Relaxed structures: In0.8125Ga0.1875As/In0.4375Al0.5625As0.9375Sb0.0625 on InAs(001)

Each layer is strained to the substrate's lattice, and an alloy is one quasirandom cell.

A superlattice of the two layers (Al12As47Ga5In31Sb), relaxed in r2SCAN:
96
Lattice="8.6069 0 0 0 8.6069 0 0 0 34.6759" pbc="T T T"
In 8.586 4.371 0.746
Ga 4.318 4.383 0.778
In 4.319 8.525 0.777
In 8.582 8.529 0.754
As 2.241 4.341 2.129
As 6.362 4.432 2.214
As 2.151 8.583 2.242
As 6.444 8.479 2.328
In 2.19 2.194 3.66
In 6.42 2.187 3.66
In 2.18 6.422 3.725
Ga 6.42 6.418 3.715
As 0.001 2.157 5.12
As 8.503 6.44 5.08
As 4.306 2.249 5.231
As 4.4 6.36 5.185
Ga 4.325 4.313 6.614
In 8.589 4.309 6.615
In 4.322 8.597 6.625
In 8.586 8.592 6.621
As 2.253 4.314 8.006
As 6.355 4.299 8.038
As 2.161 8.602 8.124
As 6.444 0.004 8.159
In 2.195 2.194 9.602
In 6.418 2.192 9.614
In 2.192 6.418 9.597
In 6.416 6.415 9.607
As 8.601 2.162 11.076
As 0.002 6.444 11.06
As 4.316 2.252 11.197
As 4.302 6.355 11.179
Ga 4.317 4.314 12.594
In 8.587 4.312 12.585
In 4.32 8.597 12.596
In 8.584 8.597 12.588
As 2.249 4.288 13.958
As 6.355 4.383 14.04
As 2.157 0.02 14.071
As 6.442 8.525 14.152
In 2.189 6.421 15.487
Ga 6.415 6.421 15.483
In 2.197 2.192 15.555
In 6.415 2.186 15.556
As 8.506 6.428 16.825
As 0.004 2.165 17.015
As 4.403 6.361 16.955
As 4.306 2.245 17.144
Al 4.326 4.365 18.436
In 8.587 8.534 18.415
In 8.589 4.366 18.451
In 4.324 8.543 18.472
As 2.264 4.44 19.834
As 6.345 4.412 19.87
As 2.137 8.483 19.949
As 6.473 8.506 19.986
In 2.176 2.19 21.271
In 6.436 2.19 21.318
Al 2.185 6.425 21.323
Al 6.428 6.424 21.311
As 8.596 6.336 22.589
As 4.322 6.454 22.691
As 4.293 2.15 22.833
As 0.014 2.254 22.777
Al 4.319 4.322 24.048
Al 8.592 4.347 24.076
In 8.586 8.548 24.093
Al 4.32 8.586 24.055
As 2.171 4.393 25.322
As 6.435 4.296 25.409
As 2.284 8.522 25.434
As 6.318 0.013 25.519
Al 2.298 6.422 26.728
Al 6.319 6.425 26.736
In 2.185 2.188 26.826
Al 6.412 2.186 26.833
Sb 0.008 6.473 28.054
As 8.501 2.139 28.19
As 4.305 6.333 28.175
As 4.403 2.262 28.302
In 4.316 8.563 29.648
Al 4.319 4.338 29.676
In 8.591 4.271 29.718
In 8.589 0.034 29.775
As 2.262 4.375 31.096
As 6.342 4.405 31.118
As 2.195 8.538 31.222
As 6.407 8.515 31.246
Al 2.187 6.418 32.522
In 2.219 2.192 32.623
In 6.393 2.195 32.585
Al 6.42 6.419 32.555
As 0.005 6.44 33.783
As 4.298 6.352 33.909
As 8.59 2.153 34.018
As 4.329 2.254 34.19
